Relaxed structures: Lu6TeS12

In Lu6TeS12, every Te atom was replaced by Se or W. Each began in the structure of Lu6TeS12, and the atoms and the lattice relaxed within its symmetry.

Lu6TeS12 (R-3), relaxed in r2SCAN:
{"group": "R-3", "cell": {"a": 11.594, "c": 11.095}, "sites": [["Lu", "18f", 0.0419, 0.7763, 0.6335], ["S", "18f", 0.0297, 0.8126, 0.3945], ["S", "18f", 0.0682, 0.8564, 0.8824], ["Te", "3a", 0, 0, 0]]}

Lu6SeS12 (R-3), unstable to distortion according to a learned potential, relaxed in PBEsol:
{"group": "R-3", "cell": {"a": 11.318, "c": 11.026}, "sites": [["Lu", "18f", 0.0431, 0.7699, 0.6304], ["S", "18f", 0.0314, 0.8172, 0.3954], ["S", "18f", 0.0876, 0.8659, 0.8787], ["Se", "3a", 0, 0, 0]]}

Lu6WS12 (R-3), unstable to distortion according to a learned potential, relaxed in PBEsol:
{"group": "R-3", "cell": {"a": 11.397, "c": 10.808}, "sites": [["Lu", "18f", 0.0465, 0.7752, 0.6351], ["S", "18f", 0.03, 0.8152, 0.3918], ["S", "18f", 0.0495, 0.857, 0.877], ["W", "3a", 0, 0, 0]]}
